Relaxed surfaces of Ag2MgSiSe3S (Cm)

Miller indices refer to the conventional cell with roughly a = 8.1 Å, b = 8.2 Å, c = 7.2 Å, beta = 123.7°. A slab's termination, or an adsorbate's site, needn't be the most stable one. Unless it was free, the lattice is the bulk crystal's, which may come from another functional.

A (001) slab (6 Ag, 3 Mg, 3 S, 9 Se and 3 Si atoms), relaxed in r2SCAN+rVV10 with the first 14 atoms held:
24
Lattice="5.659 0 0 -0.0694 5.6586 0 0 0 32.2853" pbc="T T F"
S 2.935 2.971 11.496
Se 5.443 5.51 11.656
Ag 4.146 1.551 13.162
Ag 1.5 4.164 13.162
Se 2.725 0.145 14.875
Se 0.112 2.726 14.875
Si 1.39 1.407 16.226
Mg 4.225 4.277 16.253
S 0.158 0.16 17.457
Se 2.666 2.699 17.618
Ag 4.382 1.353 19.124
Ag 1.299 4.398 19.124
Se 5.537 2.993 20.837
Se 2.925 5.574 20.837
Ag 1.344 4.248 8.36
Se 5.207 2.712 8.85
Se 3.245 0.08 8.852
Mg 1.416 1.422 10.235
Si 4.176 4.213 10.259
Si 4.195 4.243 22.204
Mg 1.448 1.465 22.254
S 3.196 2.826 23.478
Se 5.272 0.097 23.644
Ag 1.433 4.271 23.982

A (010) slab (6 Ag, 3 Mg, 3 S, 9 Se and 3 Si atoms), relaxed in r2SCAN+rVV10:
24
Lattice="7.1525 0 0 -2.7582 6.6297 0 0 0 26.1704" pbc="T T F"
Se 2.702 0.807 7.083
Ag 0.439 0.431 7.908
Se 1.053 4.286 8.716
Si 0.792 6.571 8.928
S 5.576 0.784 9.076
Mg -1.043 3.113 9.546
Ag 0.017 0.044 10.907
Se 2.555 0.626 10.904
Ag 1.852 3.194 10.941
Se 4.516 4.01 11.288
Se 5.948 0.996 13.085
Si 5.721 3.286 13.085
S 0.631 3.939 13.085
Mg 0.876 6.417 13.085
Se 4.516 4.01 14.882
Ag 1.852 3.194 15.23
Ag 0.017 0.044 15.263
Se 2.555 0.626 15.267
Mg -1.043 3.113 16.624
S 5.576 0.784 17.095
Si 0.792 6.571 17.243
Se 1.053 4.286 17.454
Ag 0.439 0.431 18.262
Se 2.702 0.807 19.087

A (110) slab (12 Ag, 6 Mg, 6 S, 18 Se and 6 Si atoms), relaxed in r2SCAN+rVV10 with the first 22 atoms held:
48
Lattice="7.1525 0 0 -2.7582 10.4301 0 0 0 29.7542" pbc="T T F"
Se 6.029 3.76 11.473
Se 1.073 8.975 11.473
Mg 3.666 3.064 12.318
Mg -1.29 8.279 12.318
Se 0.329 0.032 13.111
Se 2.526 5.247 13.111
Ag -0.006 4.772 13.652
Ag 2.191 9.987 13.652
S 3.472 1.493 14.226
S -1.483 6.708 14.226
Si 1.478 0.997 14.828
Si 3.675 6.212 14.828
Se 0.329 2.867 15.446
Se 2.526 8.082 15.446
Ag 4.949 2.428 16.015
Ag -0.006 7.643 16.015
Se 3.832 4.761 16.591
Se -1.124 9.976 16.591
Mg 1.468 4.065 17.436
Mg 3.666 9.28 17.436
Se 5.284 1.033 18.229
Se 0.329 6.248 18.229
Se 0.018 9.575 7.728
Se 4.751 4.595 7.874
S 5.777 0.323 9.022
Ag 2.404 4.259 9.031
S 0.619 5.893 8.952
Ag -2.144 9.216 8.973
Mg 4.987 2.551 9.224
Si 0.987 10.215 9.558
Si -1.265 5.398 9.676
Se 2.677 1.86 10.272
Se 4.609 7.129 10.45
Ag 0.082 1.344 10.855
Ag 2.02 6.568 10.868
Ag 4.94 5.586 18.865
Ag 2.668 0.13 19.01
S 1.416 2.368 19.175
S 3.411 7.752 19.333
Si 6.583 2.148 19.968
Si 1.461 6.918 20.099
Mg 2.409 9.936 20.384
Ag 3.009 3.798 20.452
Ag -2.094 9.106 20.641
Se 5.524 3.927 20.786
Se 0.351 8.757 21.01
Se 6.772 0.781 21.783
Se 1.8 5.637 21.802

A (11-1) slab (12 Ag, 6 Mg, 6 S, 18 Se and 6 Si atoms), relaxed in r2SCAN+rVV10 with the first 22 atoms held:
48
Lattice="7.1805 0 0 2.7474 10.4136 0 0 0 29.7183" pbc="T T F"
Se 2.535 4.09 11.501
Se 7.499 9.297 11.501
Mg 5.905 1.054 12.306
Mg 3.689 6.261 12.306
S 0.932 0.339 13.178
S 5.896 5.546 13.178
Ag 2.227 2.45 13.537
Ag 7.191 7.657 13.537
Se 4.752 2.269 14.278
Se 2.535 7.476 14.278
Si 5.851 4.188 14.834
Si 3.634 9.395 14.834
Se 8.019 3.724 15.4
Se 5.803 8.931 15.4
Ag 4.443 0.594 16.285
Ag 2.227 5.8 16.285
Se 4.752 5.109 16.607
Se 9.716 10.316 16.607
Mg 0.942 2.073 17.412
Mg 5.905 7.28 17.412
S 3.149 1.358 18.284
S 8.113 6.565 18.284
S 3.881 4.716 8.015
S 8.835 9.528 8.034
Se 2.558 1.596 8.718
Ag 7.326 1.034 9.01
Se 7.791 6.363 8.953
Ag 5.275 6.394 9.159
Mg 4.609 0.415 9.352
Si 3.611 3.479 9.581
Si 8.756 8.219 9.706
Se 5.759 2.68 10.332
Se 3.729 8.031 10.476
Ag 4.899 10.41 10.914
Ag 7.214 5.043 11.103
Ag 4.108 3.699 18.742
Ag 9.463 8.758 18.696
Se 6.741 3.261 19.172
Se 4.904 8.559 19.375
Si 7.98 5.024 19.936
Si 3.232 0.21 20.088
Mg 7.195 7.862 20.469
Ag 4.508 6.226 20.569
Se 8.184 10.139 20.578
Ag 7.493 1.52 20.837
Se 2.773 4.442 20.798
Se 6.848 5.794 21.751
Se 2.354 0.741 22.01

A (001) slab (8 Ag, 4 Mg, 4 S, 12 Se and 4 Si atoms), relaxed in r2SCAN+rVV10 with the first 10 atoms held:
32
Lattice="5.659 0 0 -0.0694 5.6586 0 0 0 38.2471" pbc="T T F"
Si 1.39 1.407 16.226
Mg 4.225 4.277 16.253
S 0.158 0.16 17.457
Se 2.666 2.699 17.618
Ag 4.382 1.353 19.124
Ag 1.299 4.398 19.124
Se 5.537 2.993 20.837
Se 2.925 5.574 20.837
Mg 1.448 1.466 22.215
Si 4.202 4.254 22.188
Ag 1.34 4.255 8.403
Se 3.249 0.094 8.87
Se 5.192 2.718 8.864
Mg 1.403 1.425 10.239
Si 4.169 4.221 10.276
S 2.856 3.034 11.496
Se 5.511 5.449 11.672
Ag 4.148 1.539 13.03
Ag 1.528 4.157 13.3
Se 2.772 0.196 14.875
Se 0.07 2.681 14.87
S 2.931 3.049 23.422
Se 5.516 5.508 23.582
Ag 4.185 1.578 24.966
Ag 1.553 4.212 25.203
Se 2.856 0.223 26.801
Se 0.121 2.677 26.781
Si 1.446 1.411 28.158
Mg 4.299 4.282 28.205
S 0.388 5.645 29.428
Se 2.448 2.93 29.591
Ag 4.34 1.434 29.91
